Relaxed surfaces of Fe6Ga2Al (Cm)

Miller indices refer to the conventional cell with roughly a = 8.7 Å, b = 4.1 Å, c = 6.4 Å, beta = 102.7°. A slab's termination, or an adsorbate's site, needn't be the most stable one. Unless it was free, the lattice is the bulk crystal's, which may come from another functional.

A (001) slab (2 Al, 12 Fe and 4 Ga atoms, net moment 27.7 μB), relaxed in RPBE with the first 9 atoms held:
18
Lattice="4.1693 0 0 -2.0846 4.3371 0 0 0 24.9062" pbc="T T F"
Ga 2.085 0.119 5.61
Fe 2.085 3.012 5.943
Fe 0 1.609 6.06
Fe 0 0.017 7.97
Al 2.085 1.565 7.991
Fe 0 3.075 8.013
Fe 2.085 0.064 10.109
Ga 0 1.5 10.081
Fe 2.085 3.091 10.204
Fe 2.085 1.555 12.197
Ga 0 3.051 12.248
Fe 0 0.215 12.34
Fe 2.085 3.014 14.314
Al 2.085 0.243 14.399
Fe 0 1.71 14.418
Fe 2.085 1.737 16.423
Fe 0 3.041 16.452
Ga 0 0.205 16.684

A (001) slab with H added as an adsorbate (6 Al, 36 Fe, 12 Ga and 1 H atoms, net moment 83 μB), relaxed in RPBE with the first 27 atoms held:
55
Lattice="-6.2539 4.3371 0 -6.2539 -4.3371 0 0 0 24.9062" pbc="T T F"
Ga -6.254 -4.125 5.719
Ga -8.339 0.212 5.719
Ga -4.169 0.212 5.719
Fe -8.339 -2.593 5.98
Fe -4.169 -2.593 5.98
Fe -10.423 -1.289 5.953
Fe -6.254 -1.289 5.953
Fe -2.085 -1.289 5.953
Fe -6.254 1.744 5.98
Fe -6.254 -2.621 7.988
Al -10.423 0.251 8.004
Al -6.254 0.251 8.004
Al -2.085 0.251 8.004
Fe -8.339 1.716 7.988
Fe -4.169 1.716 7.988
Fe -8.339 -1.315 8.09
Fe -4.169 -1.315 8.09
Fe -6.254 3.022 8.09
Fe -6.254 -4.118 10.072
Fe -8.339 0.219 10.072
Fe -4.169 0.219 10.072
Fe -8.339 -2.774 10.204
Fe -4.169 -2.774 10.204
Ga -10.423 -1.275 10.152
Ga -6.254 -1.275 10.152
Ga -2.085 -1.275 10.152
Fe -6.254 1.563 10.204
Fe -4.172 -1.252 12.202
Fe -8.344 -1.247 12.196
Fe -6.255 3.096 12.195
Ga -6.258 -2.821 12.326
Fe -10.426 0.086 12.294
Fe -6.256 0.066 12.302
Fe -2.086 0.073 12.297
Ga -8.337 1.517 12.315
Ga -4.174 1.511 12.306
Fe -6.244 -4.312 14.449
Al -8.337 -2.769 14.401
Al -4.171 -2.757 14.431
Fe -10.424 -1.262 14.363
Fe -6.255 -1.251 14.416
Fe -2.089 -1.255 14.393
Fe -8.346 0.025 14.427
Fe -4.166 0.023 14.42
Al -6.254 1.575 14.39
Fe -8.35 1.61 16.332
Fe -4.142 1.611 16.318
Fe -6.193 -2.732 16.392
Fe -8.28 -1.328 16.447
Fe -4.168 -1.276 16.513
Fe -6.257 2.976 16.459
Ga -10.394 0.011 16.743
Ga -2.046 0.138 16.77
Ga -6.242 0.201 16.804
H -5.125 -2.171 17.593

A (001) slab with H added as an adsorbate (6 Al, 36 Fe, 12 Ga and 1 H atoms, net moment 83.3 μB), relaxed in RPBE with the first 27 atoms held:
55
Lattice="-6.2539 4.3371 0 -6.2539 -4.3371 0 0 0 24.9062" pbc="T T F"
Ga -10.423 0.119 5.61
Ga -6.254 0.119 5.61
Ga -2.085 0.119 5.61
Fe -8.339 -1.325 5.943
Fe -4.169 -1.325 5.943
Fe -6.254 3.012 5.943
Fe -6.254 -2.728 6.06
Fe -8.339 1.609 6.06
Fe -4.169 1.609 6.06
Fe -6.254 -4.321 7.97
Al -8.339 -2.772 7.991
Al -4.169 -2.772 7.991
Fe -10.423 -1.262 8.013
Fe -6.254 -1.262 8.013
Fe -2.085 -1.262 8.013
Fe -8.339 0.017 7.97
Fe -4.169 0.017 7.97
Al -6.254 1.565 7.991
Ga -6.254 -2.837 10.081
Fe -10.423 0.064 10.109
Fe -6.254 0.064 10.109
Fe -2.085 0.064 10.109
Ga -8.339 1.5 10.081
Ga -4.169 1.5 10.081
Fe -8.339 -1.246 10.204
Fe -4.169 -1.246 10.204
Fe -6.254 3.091 10.204
Fe -8.35 -2.788 12.197
Fe -4.176 -2.781 12.21
Ga -10.427 -1.277 12.246
Ga -6.267 -1.294 12.239
Fe -6.257 1.559 12.192
Fe -6.263 -4.125 12.332
Ga -2.09 -1.292 12.252
Fe -8.342 0.22 12.34
Fe -4.178 0.201 12.337
Fe -8.349 -1.333 14.296
Fe -4.187 -1.33 14.33
Fe -6.263 3.014 14.305
Fe -6.266 -2.64 14.407
Al -10.428 0.249 14.417
Al -6.265 0.239 14.379
Al -2.101 0.226 14.409
Fe -8.343 1.713 14.445
Fe -4.182 1.708 14.39
Fe -8.35 -2.603 16.421
Fe -10.453 -1.322 16.438
Fe -6.262 -1.306 16.427
Fe -6.295 1.73 16.408
Fe -4.176 -2.618 16.506
Fe -2.14 -1.293 16.523
Ga -6.278 -4.149 16.666
Ga -8.354 0.141 16.671
Ga -4.206 0.254 16.666
H -3.181 -1.94 17.702

A (001) slab (6 Al, 36 Fe and 12 Ga atoms, net moment 83 μB), relaxed in RPBE with the first 27 atoms held:
54
Lattice="-6.2539 4.3371 0 -6.2539 -4.3371 0 0 0 24.9062" pbc="T T F"
Ga -6.254 -4.125 5.719
Ga -8.339 0.212 5.719
Ga -4.169 0.212 5.719
Fe -8.339 -2.593 5.98
Fe -4.169 -2.593 5.98
Fe -10.423 -1.289 5.953
Fe -6.254 -1.289 5.953
Fe -2.085 -1.289 5.953
Fe -6.254 1.744 5.98
Fe -6.254 -2.621 7.988
Al -10.423 0.251 8.004
Al -6.254 0.251 8.004
Al -2.085 0.251 8.004
Fe -8.339 1.716 7.988
Fe -4.169 1.716 7.988
Fe -8.339 -1.315 8.09
Fe -4.169 -1.315 8.09
Fe -6.254 3.022 8.09
Fe -6.254 -4.118 10.072
Fe -8.339 0.219 10.072
Fe -4.169 0.219 10.072
Fe -8.339 -2.774 10.204
Fe -4.169 -2.774 10.204
Ga -10.423 -1.275 10.152
Ga -6.254 -1.275 10.152
Ga -2.085 -1.275 10.152
Fe -6.254 1.563 10.204
Fe -8.338 -1.248 12.198
Fe -4.168 -1.249 12.199
Fe -6.252 3.09 12.196
Ga -6.254 -2.822 12.315
Fe -10.422 0.075 12.302
Fe -6.253 0.073 12.302
Fe -2.084 0.074 12.302
Ga -8.336 1.515 12.314
Ga -4.168 1.514 12.314
Fe -6.251 -4.314 14.427
Al -8.336 -2.764 14.412
Al -4.167 -2.769 14.417
Fe -10.419 -1.255 14.389
Fe -6.25 -1.256 14.394
Fe -2.084 -1.256 14.391
Fe -8.334 0.025 14.428
Fe -4.167 0.028 14.428
Al -6.251 1.577 14.41
Fe -6.243 -2.722 16.344
Fe -8.34 1.615 16.341
Fe -4.161 1.615 16.339
Fe -8.327 -1.318 16.455
Fe -4.163 -1.31 16.454
Fe -6.251 3.015 16.459
Ga -10.418 0.114 16.794
Ga -6.249 0.132 16.794
Ga -2.075 0.127 16.796

A (001) slab with CH3 added as an adsorbate (6 Al, 1 C, 36 Fe, 12 Ga and 3 H atoms, net moment 83.7 μB), relaxed in RPBE with the first 27 atoms held:
58
Lattice="-6.2539 4.3371 0 -6.2539 -4.3371 0 0 0 24.9062" pbc="T T F"
Ga -10.423 0.119 5.61
Ga -6.254 0.119 5.61
Ga -2.085 0.119 5.61
Fe -8.339 -1.325 5.943
Fe -4.169 -1.325 5.943
Fe -6.254 3.012 5.943
Fe -6.254 -2.728 6.06
Fe -8.339 1.609 6.06
Fe -4.169 1.609 6.06
Fe -6.254 -4.321 7.97
Al -8.339 -2.772 7.991
Al -4.169 -2.772 7.991
Fe -10.423 -1.262 8.013
Fe -6.254 -1.262 8.013
Fe -2.085 -1.262 8.013
Fe -8.339 0.017 7.97
Fe -4.169 0.017 7.97
Al -6.254 1.565 7.991
Ga -6.254 -2.837 10.081
Fe -10.423 0.064 10.109
Fe -6.254 0.064 10.109
Fe -2.085 0.064 10.109
Ga -8.339 1.5 10.081
Ga -4.169 1.5 10.081
Fe -8.339 -1.246 10.204
Fe -4.169 -1.246 10.204
Fe -6.254 3.091 10.204
Fe -8.344 -2.78 12.217
Fe -4.161 -2.772 12.188
Ga -10.443 -1.297 12.233
Ga -2.077 -1.264 12.249
Fe -6.267 1.54 12.192
Fe -6.25 -4.101 12.347
Ga -6.256 -1.3 12.263
Fe -8.346 0.191 12.336
Fe -4.179 0.208 12.32
Fe -8.352 -1.337 14.347
Fe -4.166 -1.308 14.303
Fe -6.257 2.998 14.278
Al -10.429 0.241 14.364
Al -6.269 0.205 14.425
Al -2.077 0.264 14.438
Fe -8.344 1.709 14.369
Fe -4.182 1.682 14.387
Fe -6.246 -2.61 14.492
Fe -4.229 -2.597 16.386
Fe -10.389 -1.331 16.397
Fe -2.103 -1.337 16.424
Fe -6.239 1.728 16.403
Ga -6.239 -4.269 16.611
Fe -8.276 -2.6 16.583
Ga -8.387 0.278 16.592
Fe -6.301 -1.261 16.684
Ga -4.15 0.205 16.653
C -7.134 -1.888 18.526
H -8.059 -2.482 18.718
H -6.317 -2.447 19.002
H -7.281 -0.936 19.055

A (001) slab with CH3 added as an adsorbate (6 Al, 1 C, 36 Fe, 12 Ga and 3 H atoms, net moment 83.1 μB), relaxed in RPBE with the first 27 atoms held:
58
Lattice="-6.2539 4.3371 0 -6.2539 -4.3371 0 0 0 24.9062" pbc="T T F"
Ga -10.423 0.119 5.61
Ga -6.254 0.119 5.61
Ga -2.085 0.119 5.61
Fe -8.339 -1.325 5.943
Fe -4.169 -1.325 5.943
Fe -6.254 3.012 5.943
Fe -6.254 -2.728 6.06
Fe -8.339 1.609 6.06
Fe -4.169 1.609 6.06
Fe -6.254 -4.321 7.97
Al -8.339 -2.772 7.991
Al -4.169 -2.772 7.991
Fe -10.423 -1.262 8.013
Fe -6.254 -1.262 8.013
Fe -2.085 -1.262 8.013
Fe -8.339 0.017 7.97
Fe -4.169 0.017 7.97
Al -6.254 1.565 7.991
Ga -6.254 -2.837 10.081
Fe -10.423 0.064 10.109
Fe -6.254 0.064 10.109
Fe -2.085 0.064 10.109
Ga -8.339 1.5 10.081
Ga -4.169 1.5 10.081
Fe -8.339 -1.246 10.204
Fe -4.169 -1.246 10.204
Fe -6.254 3.091 10.204
Fe -8.335 -2.783 12.211
Fe -4.163 -2.778 12.19
Ga -10.416 -1.287 12.232
Ga -6.255 -1.287 12.232
Fe -6.254 1.559 12.191
Fe -6.252 -4.128 12.309
Ga -2.081 -1.296 12.275
Fe -4.164 0.209 12.308
Fe -8.335 0.216 12.398
Fe -4.174 -1.301 14.286
Fe -6.237 3.037 14.287
Fe -6.234 -2.651 14.367
Fe -8.332 -1.37 14.399
Al -10.378 0.243 14.367
Al -6.286 0.242 14.367
Al -2.078 0.24 14.424
Fe -4.177 1.686 14.367
Fe -8.332 1.765 14.536
Fe -4.078 -2.559 16.38
Fe -10.368 -1.364 16.399
Fe -6.293 -1.364 16.399
Fe -6.328 1.777 16.38
Ga -6.08 -4.131 16.519
Ga -4.326 0.206 16.519
Fe -8.33 -2.757 16.573
Fe -2.077 -1.091 16.657
Ga -8.33 0.154 16.723
C -2.076 0.142 18.418
H -2.078 1.245 18.619
H -2.97 -0.239 18.933
H -1.18 -0.235 18.933
